Relaxed structures: Pmmn CuTe(001) on Fm-3m TiC(100)

3 cells of CuTe(001) on 4 of TiC(100), with [100] along [011]; the film is strained by +2.4% and −4.3% in the plane and +0.6% along its normal. The learned potential PET-MAD placed the film on the substrate, for up to three pairs of terminations. DFT then relaxed up to 6 Å on each side of the interface, with the rest of the substrate held and the rest of the film rigid, and the same atoms of each slab alone.

The interface (24 C, 12 Cu, 12 Te and 24 Ti atoms), relaxed in r2SCAN+rVV10:
72
Lattice="3.0589 0 0 0 12.2356 0 0 0 38.4" pbc="T T F"
C 3.058 0 6.946
C 3.058 3.059 6.946
C 3.058 6.118 6.946
C 3.058 9.177 6.946
Ti 1.528 1.53 7.046
Ti 1.528 4.589 7.046
Ti 1.528 7.648 7.046
Ti 1.528 10.707 7.046
Ti 3.058 0.002 9.136
C 1.528 1.529 9.119
Ti 3.058 3.061 9.136
C 1.528 4.588 9.119
Ti 3.058 6.12 9.136
C 1.528 7.647 9.119
Ti 3.058 9.178 9.136
C 1.528 10.706 9.119
C 3.059 -0.001 11.272
Ti 1.528 1.532 11.28
C 3.059 3.058 11.272
Ti 1.528 4.591 11.28
C 3.059 6.117 11.272
Ti 1.528 7.649 11.28
C 3.059 9.176 11.272
Ti 1.528 10.708 11.28
C 1.529 1.527 13.434
Ti 3.058 3.059 13.432
C 1.529 4.592 13.434
Ti 3.058 6.123 13.436
C 1.529 7.651 13.444
Ti 3.058 9.177 13.441
C 1.529 10.704 13.444
Ti 3.058 12.232 13.436
Ti 1.528 1.524 15.573
C 3.058 3.059 15.584
Ti 1.528 4.594 15.573
C 3.058 6.12 15.601
Ti 1.528 7.651 15.597
C 3.058 9.177 15.613
Ti 1.528 10.704 15.597
C 3.058 12.233 15.601
Ti 3.058 0.013 17.704
C 1.528 1.546 17.724
Ti 3.058 3.059 17.659
C 1.528 4.573 17.723
Ti 3.058 6.104 17.703
Ti 3.058 9.176 17.726
C 1.528 7.637 17.776
C 1.528 10.717 17.777
Te 3.048 0.922 20.728
Te 3.049 5.183 20.727
Te 3.049 9.171 20.805
Cu 3.048 3.053 22.261
Cu 3.048 7.152 22.419
Cu 3.047 11.19 22.419
Cu 1.516 0.997 22.988
Cu 1.516 5.109 22.987
Cu 1.515 9.171 23.091
Te 1.518 3.053 24.536
Te 1.518 7.117 24.654
Te 1.518 11.225 24.654
Te 3.044 1.013 27.826
Te 3.044 5.092 27.826
Te 3.044 9.17 27.826
Cu 3.054 3.052 29.435
Cu 3.054 7.13 29.435
Cu 3.054 11.209 29.435
Cu 1.519 1.006 30.074
Cu 1.519 5.085 30.074
Cu 1.519 9.163 30.074
Te 1.512 3.046 31.694
Te 1.512 7.124 31.694
Te 1.512 11.203 31.694

The strained slab of Pmmn CuTe(001) alone (12 Cu and 12 Te atoms), relaxed in r2SCAN+rVV10:
24
Lattice="3.0589 0 0 0 12.2356 0 0 0 24" pbc="T T F"
Te 3.037 1.006 6.6
Te 3.04 5.084 6.599
Te 3.046 9.163 6.598
Cu 3.035 3.045 8.219
Cu 3.042 7.122 8.218
Cu 3.046 11.201 8.22
Cu 1.512 1.006 8.857
Cu 1.506 5.087 8.857
Cu 1.5 9.163 8.858
Te 1.512 3.048 10.467
Te 1.507 7.126 10.468
Te 1.506 11.205 10.468
Te 3.045 1.017 13.533
Te 3.045 5.095 13.533
Te 3.045 9.174 13.533
Cu 3.055 3.055 15.142
Cu 3.055 7.133 15.142
Cu 3.055 11.212 15.142
Cu 1.521 1.009 15.782
Cu 1.521 5.088 15.782
Cu 1.521 9.166 15.782
Te 1.514 3.049 17.401
Te 1.514 7.127 17.401
Te 1.514 11.206 17.401
